Relaxed point defects in Tl2CdTiTe4 (I-42m)

Each is one defect in a periodic cell, named by the atoms that it adds and removes. Nearby atoms may have rearranged, and its site needn't be the most stable one. Unless it was free, the lattice is the bulk crystal's, which may come from another functional.

One Te vacancy (Cd6Te23Ti6Tl12, charge +2), relaxed in r2SCAN+rVV10:
47
Lattice="4.3086 4.3086 10.3362 -4.3086 -4.3086 10.3362 8.6172 -8.6172 0" pbc="T T T"
Te 5.88 -5.821 1.524
Te 2.838 -2.77 1.504
Te -0.628 -0.706 2.153
Cd 4.304 -4.347 3.402
Ti 0.6 0.547 4.098
Te 7.117 -7.112 5.264
Te 2.775 -5.856 5.292
Te 1.424 -1.577 5.3
Te 5.735 -2.84 5.363
Tl 4.214 -8.79 6.887
Tl 8.356 -4.456 6.937
Tl -0.302 -4.398 6.86
Ti 4.223 -4.38 6.901
Tl 4.07 -0.218 6.871
Cd 8.529 -8.674 7.204
Te 5.727 -5.877 8.474
Te 2.736 -2.874 8.478
Te 7.127 -1.529 8.725
Te 1.482 -7.143 8.775
Te 10.097 -7.101 8.991
Te -1.61 -1.634 8.981
Cd 12.707 -4.508 9.869
Tl 4.215 -8.481 10.323
Tl 0.178 -4.34 10.289
Cd 4.4 -4.203 10.341
Tl 4.46 -0.119 10.279
Ti 8.62 -0.041 10.336
Tl 8.478 -4.3 10.364
Ti -0.054 -0.061 10.427
Te 7.053 -7.108 11.885
Te 1.545 -1.557 11.875
Te 2.902 -5.757 12.235
Te 5.911 -2.695 12.195
Ti 4.424 -4.205 13.749
Tl 8.973 -4.189 13.742
Cd -0.072 -0.101 13.657
Tl 4.459 0.214 13.696
Tl 0.351 -4.362 13.771
Tl 4.274 -8.251 13.866
Te 5.913 -5.735 15.266
Te 2.847 -2.758 15.263
Te -1.782 -1.804 15.297
Te 9.925 -7.282 15.652
Ti 8.328 -8.864 17.006
Cd 4.295 -4.33 17.168
Te 6.946 -7.203 18.523
Te 1.361 -1.675 18.493

One Te vacancy (Cd6Te23Ti6Tl12, charge +3, atomic moments summing to 0.6 μB), loosely relaxed in r2SCAN+rVV10:
47
Lattice="4.3086 4.3086 10.3362 -4.3086 -4.3086 10.3362 8.6172 -8.6172 0" pbc="T T T"
Te 5.774 -5.879 1.521
Te 2.756 -2.812 1.564
Te 0.199 -0.189 1.984
Cd 4.255 -4.4 3.433
Ti 0.856 0.73 4.329
Te 7.124 -7.184 5.109
Te 1.487 -1.593 5.227
Te 2.727 -5.901 5.309
Te 5.736 -2.87 5.333
Tl 4.213 -8.797 6.876
Tl 8.4 -4.475 6.88
Tl -0.276 -4.371 6.862
Ti 4.216 -4.397 6.876
Tl 4.19 -0.226 6.903
Cd 8.521 -8.689 7.168
Te 5.728 -5.919 8.407
Te 2.719 -2.884 8.442
Te 1.404 -7.168 8.758
Te 7.053 -1.566 8.77
Te 10.072 -7.129 8.968
Te -1.603 -1.625 8.977
Cd 4.926 -12.275 9.737
Tl 4.031 -8.521 10.291
Tl 0.161 -4.416 10.3
Tl 8.505 -4.362 10.31
Cd 4.317 -4.329 10.298
Ti 8.539 -0.055 10.34
Tl 4.371 -0.028 10.309
Ti 8.556 -8.672 10.454
Te 7.005 -7.127 11.886
Te 1.507 -1.579 11.893
Te 2.79 -5.852 12.189
Te 5.785 -2.812 12.201
Cd 8.602 -8.625 13.671
Tl 0.168 -4.476 13.744
Tl 4.187 -8.393 13.769
Ti 4.289 -4.335 13.756
Tl 8.438 -4.232 13.772
Tl 4.337 -0.232 13.791
Te 5.785 -5.847 15.293
Te 2.734 -2.86 15.27
Te -1.66 -1.675 15.447
Te 9.992 -7.182 15.651
Ti 8.436 -8.748 17.082
Cd 4.218 -4.381 17.192
Te 6.991 -7.172 18.633
Te 1.409 -1.588 18.577

One Te vacancy (Cd6Te23Ti6Tl12, charge +1, atomic moments summing to 0.8 μB), loosely relaxed in r2SCAN+rVV10:
47
Lattice="4.3086 4.3086 10.3362 -4.3086 -4.3086 10.3362 8.6172 -8.6172 0" pbc="T T T"
Te 5.887 -5.797 1.529
Te 2.838 -2.771 1.51
Te -0.816 -0.92 2.098
Cd 4.308 -4.332 3.428
Ti 0.565 0.512 3.932
Te 7.114 -7.028 5.228
Te 2.787 -5.836 5.324
Te 1.541 -1.568 5.263
Te 5.761 -2.809 5.368
Tl 4.252 -8.731 6.823
Tl -0.218 -4.34 6.839
Ti 4.245 -4.349 6.908
Tl 4.065 -0.202 6.899
Tl 8.369 -4.473 6.97
Cd 8.484 -8.728 7.095
Te 5.726 -5.869 8.489
Te 2.742 -2.872 8.508
Te 1.47 -7.144 8.763
Te 7.124 -1.533 8.752
Te 10.055 -7.14 8.932
Te -1.622 -1.651 8.978
Cd 12.661 -4.555 9.882
Tl 4.207 -8.503 10.301
Tl 0.151 -4.368 10.293
Tl 4.42 -0.113 10.315
Ti 8.618 -0.034 10.334
Tl 8.475 -4.321 10.412
Cd 4.401 -4.206 10.365
Ti -0.065 -0.07 10.418
Te 7.039 -7.136 11.887
Te 1.524 -1.557 11.881
Te 2.882 -5.762 12.236
Te 5.898 -2.709 12.227
Tl 9.144 -4.227 13.726
Cd -0.101 -0.122 13.689
Tl 4.412 0.327 13.72
Tl 0.309 -4.353 13.795
Ti 4.407 -4.225 13.764
Tl 4.247 -8.288 13.878
Te 5.906 -5.749 15.279
Te 2.842 -2.759 15.277
Te -1.742 -1.748 15.405
Te 9.978 -7.241 15.617
Ti 8.399 -8.806 17.018
Cd 4.274 -4.354 17.165
Te 6.978 -7.174 18.527
Te 1.41 -1.633 18.504

One Te vacancy (Cd6Te23Ti6Tl12, charge -1, atomic moments summing to 0.8 μB), loosely relaxed in r2SCAN+rVV10:
47
Lattice="4.3086 4.3086 10.3362 -4.3086 -4.3086 10.3362 8.6172 -8.6172 0" pbc="T T T"
Te 5.819 -5.837 1.532
Te 2.783 -2.842 1.536
Ti -0.009 -0.028 3.335
Cd 4.295 -4.343 3.432
Te 7.141 -7.065 4.989
Te 1.599 -1.484 4.982
Te 2.8 -5.843 5.33
Te 5.796 -2.806 5.306
Cd -0.016 -0.049 6.842
Tl 4.225 -8.819 6.925
Tl -0.11 -4.314 6.924
Ti 4.297 -4.331 6.866
Tl 8.617 -4.347 6.934
Tl 4.238 -0.004 6.911
Te 5.799 -5.846 8.397
Te 2.775 -2.827 8.393
Te 10.087 -7.137 8.747
Te 1.48 -7.123 8.793
Te -1.539 -1.539 8.807
Te 7.122 -1.539 8.759
Tl 4.227 -8.636 10.345
Cd 4.338 -4.277 10.282
Ti -0.022 -0.023 10.317
Ti 8.596 -0.036 10.329
Tl 8.715 -4.4 10.385
Tl -0.192 -4.345 10.381
Tl 4.265 0.08 10.357
Cd -3.773 -3.846 10.769
Te 1.489 -1.538 11.837
Te 7.084 -7.133 11.85
Te 2.796 2.78 12.132
Te 2.827 -5.789 12.203
Te 5.806 -2.787 12.204
Cd -0.001 -0.01 13.747
Tl 4.244 -8.487 13.826
Tl 0.081 -4.348 13.822
Ti 4.337 -4.295 13.761
Tl 8.782 -4.242 13.833
Tl 4.337 0.143 13.833
Te 5.849 -5.812 15.303
Te 2.799 -2.811 15.299
Te -1.546 -1.574 15.559
Te 10.072 -7.138 15.695
Cd 4.303 -4.326 17.214
Ti -0.059 -0.08 17.195
Te 1.437 -1.467 18.812
Te 7.204 -7.204 18.859

One Cd vacancy (Cd5Te24Ti6Tl12, charge -1, atomic moments summing to 0.6 μB), relaxed in r2SCAN+rVV10:
47
Lattice="4.3086 4.3086 10.3362 -4.3086 -4.3086 10.3362 8.6172 -8.6172 0" pbc="T T T"
Ti 4.306 -4.314 0.009
Te 5.837 -5.81 1.541
Te 2.789 -2.808 1.545
Cd 4.314 -4.31 3.446
Ti -0.002 -0.002 3.49
Te 7.098 -7.09 5.025
Te 1.526 -1.522 5.025
Te 2.831 -5.836 5.344
Te 5.791 -2.78 5.341
Tl 4.251 -8.674 6.908
Tl -0.03 -4.413 6.894
Ti 4.311 -4.31 6.905
Tl 8.628 -4.171 6.893
Cd -0.001 -0.002 6.895
Tl 4.362 -0.001 6.906
Te 5.828 -5.802 8.445
Te 2.796 -2.813 8.443
Te 1.481 -7.091 8.805
Te 10.117 -7.101 8.778
Te -1.499 -1.52 8.782
Te 7.134 -1.527 8.796
Tl 4.337 -8.706 10.347
Cd 4.315 -4.303 10.348
Tl 8.804 -4.343 10.345
Ti 0 -0.002 10.323
Tl 4.265 0.138 10.34
Tl -0.17 -4.325 10.352
Te 7.119 -7.089 11.85
Te 1.508 -1.517 11.852
Te 5.668 -11.5 12.159
Te 2.823 -5.827 12.24
Te 5.791 -2.776 12.249
Te 2.942 2.88 12.165
Cd 8.622 -8.609 13.742
Tl 4.399 -8.799 13.799
Ti 4.306 -4.308 13.775
Tl 8.714 -4.331 13.769
Tl -0.132 -4.226 13.771
Tl 4.233 0.131 13.794
Te 5.846 -5.795 15.329
Te 2.772 -2.811 15.327
Te 7.097 -10.132 15.616
Te 1.526 1.521 15.623
Ti 0.006 -0.004 17.148
Cd 4.307 -4.302 17.231
Te 7.222 -7.193 18.79
Te 1.416 -1.427 18.787

One Ti vacancy (Cd6Te24Ti5Tl12, charge -4), relaxed in r2SCAN+rVV10:
47
Lattice="4.3086 4.3086 10.3362 -4.3086 -4.3086 10.3362 8.6172 -8.6172 0" pbc="T T T"
Cd -0.004 -0.005 0.111
Te 5.829 -5.81 1.551
Te 2.793 -2.808 1.552
Cd 4.312 -4.309 3.465
Te 6.949 -6.942 5.113
Te 1.665 -1.678 5.103
Te 2.807 -5.833 5.37
Te 5.801 -2.793 5.383
Cd -0.002 -0.006 6.522
Tl 8.443 -4.37 6.843
Tl 0.151 -4.238 6.833
Tl 4.418 -8.383 6.876
Ti 4.3 -4.319 6.923
Tl 4.17 -0.263 6.879
Te 10.037 -7.182 8.613
Te 5.786 -5.749 8.565
Te 2.821 -2.88 8.562
Te -1.422 -1.445 8.613
Te 1.475 -7.092 8.828
Te 7.137 -1.528 8.821
Tl 4.53 -8.828 10.347
Ti -0.001 -0.006 10.299
Ti 8.614 -0.006 10.335
Tl 4.087 0.215 10.338
Tl 8.844 -4.491 10.351
Tl -0.234 -4.154 10.355
Cd 4.309 -4.309 10.511
Te 7.114 -7.106 11.84
Te 1.504 -1.516 11.844
Te 5.886 -11.325 12.076
Te 2.726 2.701 12.077
Te 2.809 -5.842 12.334
Te 5.81 -2.778 12.331
Cd 0.004 0.004 13.739
Tl 4.364 -9.07 13.791
Tl -0.409 -4.302 13.771
Ti 4.309 -4.309 13.845
Tl 9.032 -4.294 13.759
Tl 4.255 0.42 13.779
Te 5.828 -5.82 15.366
Te 2.792 -2.794 15.363
Te 10.1 -7.094 15.648
Te -1.482 -1.518 15.645
Ti 8.616 -8.616 17.226
Cd 4.307 -4.307 17.24
Te 7.13 -7.13 18.765
Te 1.489 -1.485 18.76

One Ti vacancy (Cd6Te24Ti5Tl12, charge -3, atomic moments summing to 0.6 μB), relaxed in r2SCAN+rVV10:
47
Lattice="4.3086 4.3086 10.3362 -4.3086 -4.3086 10.3362 8.6172 -8.6172 0" pbc="T T T"
Cd 0.012 0.008 0.128
Te 5.836 -5.827 1.54
Te 2.784 -2.791 1.539
Cd 4.307 -4.311 3.42
Te 6.891 -6.941 5.269
Te 2.797 -5.839 5.307
Te 5.815 -2.784 5.306
Te 1.714 -1.696 5.263
Cd 0.003 -0.005 6.605
Ti 4.304 -4.31 6.833
Tl 4.218 -8.516 6.916
Tl -0.009 -4.43 6.86
Tl 8.61 -4.148 6.868
Tl 4.381 -0.136 6.918
Te 5.824 -5.776 8.388
Te 2.803 -2.85 8.41
Te -1.439 -1.483 8.633
Te 10.036 -7.16 8.667
Te 1.475 -7.094 8.814
Te 7.138 -1.529 8.808
Ti -0.018 -0.026 10.302
Ti 8.614 -0.005 10.339
Tl 4.581 -8.844 10.386
Tl 8.849 -4.54 10.396
Cd 4.313 -4.313 10.399
Tl -0.2 -4.116 10.399
Tl 4.023 0.254 10.388
Te 7.106 -7.103 11.832
Te 1.521 -1.514 11.838
Te 5.884 -11.335 12.129
Te 2.764 2.762 12.157
Te 2.821 -5.837 12.259
Te 5.794 -2.793 12.266
Cd -0.002 -0.004 13.734
Tl 4.274 -9.071 13.827
Tl -0.372 -4.351 13.804
Ti 4.303 -4.315 13.792
Tl 8.944 -4.258 13.792
Tl 4.336 0.42 13.81
Te 5.831 -5.813 15.339
Te 2.787 -2.803 15.333
Te 10.099 -7.101 15.639
Te -1.491 -1.524 15.642
Cd 4.306 -4.304 17.227
Ti -0.004 -0.005 17.207
Te 7.141 -7.131 18.768
Te 1.477 -1.489 18.766

One interstitial Te atom (Cd6Te25Ti6Tl12, charge -2), loosely relaxed in r2SCAN+rVV10:
49
Lattice="4.3086 4.3086 10.3362 -4.3086 -4.3086 10.3362 8.6172 -8.6172 0" pbc="T T T"
Te 5.736 -5.848 1.518
Te 2.901 -2.703 1.563
Cd 4.285 -4.274 3.484
Ti 0.504 0.252 3.673
Te 7.101 -7.198 4.991
Te 1.675 -1.596 5.136
Te 2.688 -5.69 5.406
Te 5.789 -2.783 5.389
Tl 8.434 -4.638 6.767
Tl 4.578 -9.029 6.909
Ti 4.252 -4.277 6.938
Cd 0.073 -0.016 6.885
Tl -0.117 -4.121 7.046
Tl 4.092 -0.104 6.966
Te 5.723 -5.897 8.402
Te 2.82 -2.787 8.575
Te 10.18 -7.035 8.68
Te 7.049 -1.316 8.715
Te 7.213 -9.982 8.835
Te 1.52 -7.049 8.786
Tl 8.502 -3.974 10
Tl 4.108 -8.874 10.201
Cd -4.197 -4.231 10.165
Ti -0.007 -8.535 10.302
Cd 4.361 -4.377 10.355
Tl 0.02 -4.067 10.407
Tl 4.407 0.2 10.391
Ti 8.67 -8.289 10.531
Te 6.412 -7.424 11.86
Te 1.51 -1.434 11.905
Te -2.664 -2.726 12.011
Te 9.313 -6.161 12.083
Te 2.789 -5.828 12.24
Te 5.802 -2.78 12.202
Te 3.608 2.843 12.411
Cd 8.318 -8.71 13.702
Tl 4.148 -8.656 13.771
Ti 4.35 -4.355 13.751
Tl 0.176 -4.293 13.817
Tl 4.276 -0.142 13.892
Tl 8.402 -3.836 14.011
Te 5.848 -5.824 15.319
Te 2.841 -2.826 15.276
Te -1.648 -1.738 15.564
Te 1.46 1.272 15.654
Ti -0.092 -0.213 17.142
Cd 4.414 -4.263 17.192
Te 7.053 -7.244 18.624
Te 1.546 -1.578 18.689

One interstitial Te atom (Cd6Te25Ti6Tl12, charge -1, atomic moments summing to 0.8 μB), loosely relaxed in r2SCAN+rVV10:
49
Lattice="4.3086 4.3086 10.3362 -4.3086 -4.3086 10.3362 8.6172 -8.6172 0" pbc="T T T"
Te 5.742 -5.814 1.53
Te 2.862 -2.701 1.561
Cd 4.259 -4.26 3.486
Ti 0.362 0.174 3.667
Te 7.086 -7.127 5.064
Te 1.628 -1.619 5.154
Te 2.691 -5.697 5.412
Te 5.804 -2.805 5.381
Tl 8.452 -4.618 6.801
Tl 4.589 -8.953 6.859
Ti 4.273 -4.295 6.944
Tl 4.126 -0.126 6.938
Cd 0.06 -0.012 6.912
Tl -0.114 -4.195 7.039
Te 5.751 -5.885 8.425
Te 2.829 -2.801 8.552
Te 7.073 -1.328 8.729
Te 1.602 1.56 8.7
Te 7.184 -10.007 8.837
Te 1.51 -7.058 8.77
Tl 8.563 -3.959 10.039
Cd 4.45 -12.774 10.146
Tl 4.091 -8.783 10.186
Ti -0.012 -8.52 10.313
Ti 8.694 -8.381 10.447
Cd 4.352 -4.375 10.353
Tl -0.014 -4.072 10.415
Tl 4.431 0.141 10.361
Te 6.576 -7.395 11.843
Te 1.543 -1.466 11.861
Te -2.716 -2.722 12.073
Te 9.294 -6.211 12.159
Te 2.8 -5.842 12.236
Te 5.789 -2.777 12.207
Te 3.485 2.795 12.258
Cd 8.401 -8.807 13.717
Tl 4.198 -8.643 13.768
Tl 0.107 -4.347 13.825
Ti 4.317 -4.329 13.753
Tl 4.292 -0.111 13.888
Tl 8.386 -3.783 14.008
Te 5.844 -5.822 15.27
Te 2.815 -2.823 15.287
Te -1.624 -1.686 15.618
Te 1.48 1.278 15.683
Cd 4.407 -4.281 17.174
Ti -0.087 -0.171 17.162
Te 7.071 -7.154 18.634
Te 1.52 -1.568 18.688

One interstitial Cd atom (Cd7Te24Ti6Tl12, charge +2), relaxed in r2SCAN+rVV10:
49
Lattice="4.3086 4.3086 10.3362 -4.3086 -4.3086 10.3362 8.6172 -8.6172 0" pbc="T T T"
Ti 4.326 -4.341 0.145
Cd 0.044 -0.049 0.254
Te 5.857 -5.853 1.601
Te 2.818 -2.804 1.597
Cd 4.335 -4.333 3.502
Ti 0.023 -0.017 3.494
Te 7.121 -7.116 5.017
Te 1.54 -1.537 5.016
Te 2.818 -5.869 5.378
Te 5.83 -2.791 5.384
Tl 0.017 -4.105 6.849
Tl 4.55 -8.537 6.884
Tl 8.538 -4.532 6.873
Ti 4.317 -4.333 6.894
Tl 4.081 -0.114 6.879
Cd 0.018 -0.018 6.892
Te 5.837 -5.827 8.447
Te 2.805 -2.835 8.447
Te 1.49 -7.149 8.827
Te -1.475 -1.551 8.78
Te 7.158 -1.545 8.84
Te 1.526 1.501 8.78
Cd 4.325 -4.325 10.335
Ti 0.026 -0.027 10.318
Tl 4.44 -8.733 10.366
Tl 8.747 -4.479 10.388
Tl -0.014 -4.203 10.374
Tl 4.213 0.051 10.356
Te 7.121 -7.134 11.826
Te 1.552 -1.525 11.837
Te 2.828 -5.858 12.202
Te 5.831 -2.813 12.205
Te -2.763 -2.785 12.317
Te 2.817 2.733 12.324
Ti 4.326 -4.332 13.716
Cd 0.018 -0.025 13.719
Tl 4.26 -8.552 13.801
Tl 0.114 -4.406 13.789
Tl 8.538 -4.247 13.793
Tl 4.435 -0.12 13.792
Te 5.872 -5.877 15.19
Te 2.783 -2.778 15.184
Te 10.12 -7.105 15.612
Te -1.486 -1.545 15.608
Ti 0.008 -0.02 17.075
Cd 3.244 -3.313 17.844
Cd 5.399 -5.396 17.859
Te 1.444 -1.386 18.838
Te 7.238 -7.266 18.87

One interstitial Cd atom (Cd7Te24Ti6Tl12, charge +1, atomic moments summing to 0.9 μB), loosely relaxed in r2SCAN+rVV10:
49
Lattice="4.3086 4.3086 10.3362 -4.3086 -4.3086 10.3362 8.6172 -8.6172 0" pbc="T T T"
Ti 4.326 -4.341 0.147
Cd 0.045 -0.046 0.273
Te 5.85 -5.849 1.612
Te 2.821 -2.807 1.603
Cd 4.332 -4.331 3.505
Ti 0.024 -0.017 3.503
Te 7.12 -7.111 5.023
Te 1.543 -1.543 5.021
Te 2.821 -5.879 5.378
Te 5.831 -2.792 5.39
Tl -0.045 -4.109 6.849
Tl 4.552 -8.59 6.879
Tl 8.597 -4.538 6.867
Ti 4.316 -4.336 6.888
Tl 4.082 -0.069 6.877
Cd 0.02 -0.02 6.89
Te 5.837 -5.828 8.43
Te 2.806 -2.834 8.43
Te 1.496 -7.142 8.834
Te -1.475 -1.547 8.776
Te 7.15 -1.543 8.842
Te 1.522 1.498 8.777
Cd 4.323 -4.326 10.328
Ti 0.024 -0.026 10.319
Tl 4.414 -8.761 10.355
Tl 8.792 -4.452 10.386
Tl -0.059 -4.227 10.371
Tl 4.234 0.087 10.35
Te 7.118 -7.135 11.823
Te 1.553 -1.524 11.829
Te 2.836 -5.86 12.204
Te 5.822 -2.813 12.205
Te -2.764 -2.783 12.331
Te 2.819 2.735 12.339
Ti 4.327 -4.337 13.726
Cd 0.02 -0.024 13.724
Tl 4.305 -8.559 13.809
Tl 0.105 -4.367 13.796
Tl 8.544 -4.278 13.8
Tl 4.393 -0.117 13.8
Te 5.87 -5.871 15.204
Te 2.793 -2.788 15.199
Te 10.162 -7.057 15.542
Te -1.522 -1.591 15.543
Ti 0.008 -0.014 17.009
Cd 5.421 -5.413 17.893
Cd 3.226 -3.292 17.879
Te 7.251 -7.283 18.897
Te 1.424 -1.373 18.861

One interstitial Ti atom (Cd6Te24Ti7Tl12, charge +4), loosely relaxed in r2SCAN+rVV10:
49
Lattice="4.3086 4.3086 10.3362 -4.3086 -4.3086 10.3362 8.6172 -8.6172 0" pbc="T T T"
Te 5.811 -5.793 1.534
Te 2.781 -2.762 1.547
Cd 4.352 -4.232 3.443
Ti 8.744 -8.471 3.578
Te 7.107 -7.05 5.015
Te 1.563 -1.443 5.049
Te 5.835 -2.728 5.349
Te 2.869 -5.732 5.363
Cd 8.57 -8.611 6.886
Tl 4.35 -8.338 6.937
Tl 0.206 -4.223 6.897
Tl 8.598 -4.079 6.926
Tl 4.489 0.011 6.907
Ti 4.359 -4.222 6.955
Te 6.923 -10.267 8.474
Te 5.893 -5.749 8.46
Te 2.817 -2.705 8.459
Te 7.151 -1.44 8.746
Te 1.494 -7.048 8.769
Te 9.965 -7.177 9.198
Cd 4.535 -12.658 10.133
Ti 8.284 -8.874 10.156
Ti 0.006 -8.562 10.335
Tl 4.054 -8.628 10.336
Tl -0.077 -4.509 10.325
Cd 4.279 -4.297 10.306
Tl 4.514 -0.054 10.309
Tl 8.479 -4.06 10.367
Te 1.422 -1.417 11.911
Te 7.103 -7.155 11.956
Te 3.076 3.014 12.108
Te 2.818 -5.804 12.2
Te 5.799 -2.762 12.192
Te 5.865 -11.282 12.273
Ti 9.754 -7.381 12.355
Tl 4.089 -8.539 13.844
Tl 0.122 -4.469 13.792
Ti 4.307 -4.286 13.755
Cd -0.668 -0.671 13.84
Tl 4.547 -0.062 13.831
Tl 8.478 -4.038 13.859
Te 9.91 -7.28 15.077
Te 5.853 -5.766 15.277
Te 2.801 -2.736 15.257
Te 6.944 -10.272 16.169
Ti 8.642 -8.546 17.164
Cd 4.343 -4.221 17.16
Te 7.157 -6.987 18.677
Te 1.581 -1.43 18.667

One interstitial Ti atom (Cd6Te24Ti7Tl12, charge +3, atomic moments summing to 0.9 μB), relaxed in r2SCAN+rVV10:
49
Lattice="4.3086 4.3086 10.3362 -4.3086 -4.3086 10.3362 8.6172 -8.6172 0" pbc="T T T"
Te 5.81 -5.782 1.532
Te 2.78 -2.756 1.551
Cd 4.333 -4.244 3.448
Ti 8.75 -8.453 3.595
Te 7.115 -7.036 5.045
Te 1.559 -1.446 5.062
Te 2.861 -5.75 5.363
Te 5.829 -2.736 5.35
Cd 8.585 -8.606 6.92
Tl 4.388 -8.409 6.902
Tl 0.157 -4.203 6.895
Ti 4.35 -4.239 6.945
Tl 8.602 -4.089 6.925
Tl 4.469 0.017 6.917
Te 6.959 -10.258 8.517
Te 5.879 -5.761 8.459
Te 2.815 -2.726 8.457
Te 1.492 -7.04 8.771
Te 7.141 -1.432 8.756
Te 10.02 -7.124 9.194
Cd 4.508 -12.686 10.154
Ti 8.336 -8.827 10.204
Ti 0.005 -8.55 10.337
Tl 4.087 -8.638 10.307
Tl -0.092 -4.467 10.326
Cd 4.289 -4.297 10.315
Tl 4.5 -0.037 10.325
Tl 8.483 -4.06 10.355
Te 7.063 -7.152 11.93
Te 1.419 -1.494 11.893
Te 11.678 -5.55 12.147
Ti 9.748 -7.425 12.217
Te 2.813 -5.802 12.206
Te 5.794 -2.761 12.204
Te 5.868 -11.274 12.267
Tl 4.103 -8.549 13.823
Tl 0.099 -4.456 13.796
Ti 4.303 -4.288 13.764
Tl 8.497 -4.101 13.831
Cd -0.621 -0.621 13.83
Tl 4.491 -0.06 13.842
Te 9.926 -7.276 15.093
Te 5.841 -5.776 15.288
Te 2.797 -2.749 15.274
Te 6.948 -10.261 16.13
Ti 8.65 -8.536 17.144
Cd 4.351 -4.227 17.171
Te 7.157 -6.986 18.677
Te 1.577 -1.431 18.666

One interstitial Tl atom (Cd6Te24Ti6Tl13, charge +3), relaxed in r2SCAN+rVV10:
49
Lattice="4.3086 4.3086 10.3362 -4.3086 -4.3086 10.3362 8.6172 -8.6172 0" pbc="T T T"
Ti 4.263 -4.239 0.069
Cd 0.706 -0.74 0.69
Te 5.801 -5.801 1.491
Te 2.805 -2.781 1.693
Ti 8.492 -8.495 3.531
Cd 4.377 -4.323 3.524
Te 6.975 -6.989 5.046
Te 1.434 -1.419 4.996
Te 2.792 -5.781 5.381
Te 5.822 -2.742 5.387
Tl 8.394 -4.618 6.813
Cd 8.527 -8.553 6.892
Tl 4.446 -8.369 6.884
Ti 4.313 -4.264 6.901
Tl 0.122 -4.124 6.9
Tl 4.154 -0.105 6.873
Te 2.786 -2.758 8.424
Te 5.776 -5.765 8.504
Te 10.117 -7.078 8.747
Te 7.089 -10.135 8.751
Te 1.5 -7.126 8.793
Te 7.084 -1.422 8.788
Ti 8.569 -8.582 10.266
Tl 4.461 -8.74 10.362
Tl 8.696 -4.552 10.382
Tl 0.076 -4.248 10.353
Cd 4.266 -4.244 10.375
Tl 4.132 -0.096 10.361
Te 7.015 -7.037 11.791
Te 1.448 -1.472 11.789
Te 2.695 -5.695 12.247
Te 5.726 -11.32 12.332
Te 5.654 -2.67 12.281
Te 11.309 -5.766 12.368
Cd 8.545 -8.511 13.607
Tl 4.192 -8.228 13.786
Tl -0.239 -4.169 13.795
Ti 4.035 -4.065 13.796
Tl 8.274 -4.105 13.77
Tl 4.219 0.228 13.83
Te 5.606 -5.563 15.315
Te 2.526 -2.472 15.367
Te 7.056 -10.056 15.515
Te 10.004 -6.979 15.529
Ti 0.634 -0.602 16.564
Cd 4.038 -3.963 17.204
Tl 5.905 -6.301 18.554
Te 8.265 -8.236 18.843
Te 1.677 -1.704 18.861

One interstitial Tl atom (Cd6Te24Ti6Tl13, charge +1), relaxed in r2SCAN+rVV10:
49
Lattice="4.3086 4.3086 10.3362 -4.3086 -4.3086 10.3362 8.6172 -8.6172 0" pbc="T T T"
Te 2.735 -2.828 1.529
Te 5.865 -5.687 1.638
Ti 8.646 -8.587 3.474
Cd 4.23 -4.216 3.483
Te 7.086 -7.103 4.998
Te 1.506 -1.507 4.989
Te 2.714 -5.803 5.284
Te 5.766 -2.786 5.394
Tl 4.218 -8.538 6.665
Ti 4.157 -4.266 6.843
Cd 8.584 -8.636 6.887
Tl 4.256 0.026 6.928
Tl 8.412 -4.425 7.006
Tl -0.058 -4.291 6.963
Te 5.497 -5.937 8.353
Te 2.681 -2.729 8.389
Te 1.461 -7.153 8.78
Te 10.048 -7.114 8.804
Te -1.496 -1.551 8.776
Te 7.138 -1.613 8.846
Tl 9.931 -3.999 10.203
Tl 4.313 -8.654 10.317
Cd -4.008 -4.306 10.323
Ti -0.017 -0.073 10.346
Tl 4.277 0.016 10.333
Tl -0.022 -4.413 10.398
Cd 3.9 -4.271 10.355
Ti 8.589 -0.019 10.353
Tl 7.092 -4.649 10.629
Te 1.527 -1.566 11.863
Te 7.022 -7.396 12.016
Te 2.95 2.772 12.22
Te 5.836 -11.359 12.289
Te 2.742 -5.916 12.292
Te 5.456 -2.639 12.314
Tl 8.668 -4.15 13.656
Tl -0.056 -4.3 13.823
Tl 4.326 -8.573 13.902
Ti 4.176 -4.338 13.855
Cd 0.091 -0.167 13.855
Tl 4.14 0.012 13.917
Te 5.801 -5.794 15.315
Te 2.705 -2.827 15.405
Te 10.129 -7.094 15.623
Te -1.529 -1.545 15.735
Cd 4.26 -4.376 17.248
Ti 0.116 -0.08 17.162
Te 7.468 -6.954 18.614
Te 1.575 -1.602 18.761

One interstitial Tl atom (Cd6Te24Ti6Tl13, charge +4, atomic moments summing to 0.6 μB), relaxed in r2SCAN+rVV10:
49
Lattice="4.3086 4.3086 10.3362 -4.3086 -4.3086 10.3362 8.6172 -8.6172 0" pbc="T T T"
Ti 4.227 -4.256 0.051
Cd 0.816 -0.76 0.752
Te 5.785 -5.789 1.493
Te 2.784 -2.796 1.698
Cd 4.348 -4.353 3.536
Ti 8.477 -8.479 3.578
Te 1.419 -1.409 5.034
Te 6.962 -6.957 5.064
Te 2.751 -5.797 5.382
Te 5.767 -2.733 5.377
Tl 0.12 -4.095 6.847
Cd 8.502 -8.517 6.92
Tl 4.453 -8.347 6.872
Tl 8.339 -4.488 6.865
Ti 4.272 -4.276 6.901
Tl 4.088 -0.13 6.88
Te 2.753 -2.766 8.433
Te 5.757 -5.764 8.5
Te 7.054 -10.123 8.769
Te 1.439 -7.133 8.759
Te 10.086 -7.035 8.771
Te 7.085 -1.461 8.763
Ti 8.538 -8.549 10.27
Tl 0.13 -4.14 10.32
Tl 4.096 -0.086 10.329
Tl 4.421 -8.621 10.402
Tl 8.608 -4.467 10.402
Cd 4.248 -4.247 10.368
Te 6.998 -7.014 11.814
Te 1.441 -1.44 11.781
Te 2.699 -5.724 12.236
Te 5.674 -2.687 12.25
Te 11.325 -5.718 12.347
Te 5.719 -11.273 12.393
Cd 8.523 -8.5 13.61
Tl 4.146 -8.277 13.826
Tl -0.168 -4.293 13.774
Ti 4.095 -4.122 13.77
Tl 8.281 -4.125 13.791
Tl 4.293 0.209 13.77
Te 5.633 -5.629 15.313
Te 2.555 -2.527 15.275
Te 7.029 -10.009 15.583
Te 10.019 -7.013 15.568
Ti 0.734 -0.716 16.485
Cd 4.021 -4.052 17.138
Tl 6.057 -6.173 18.638
Te 8.392 -8.361 18.807
Te 1.773 -1.757 18.816
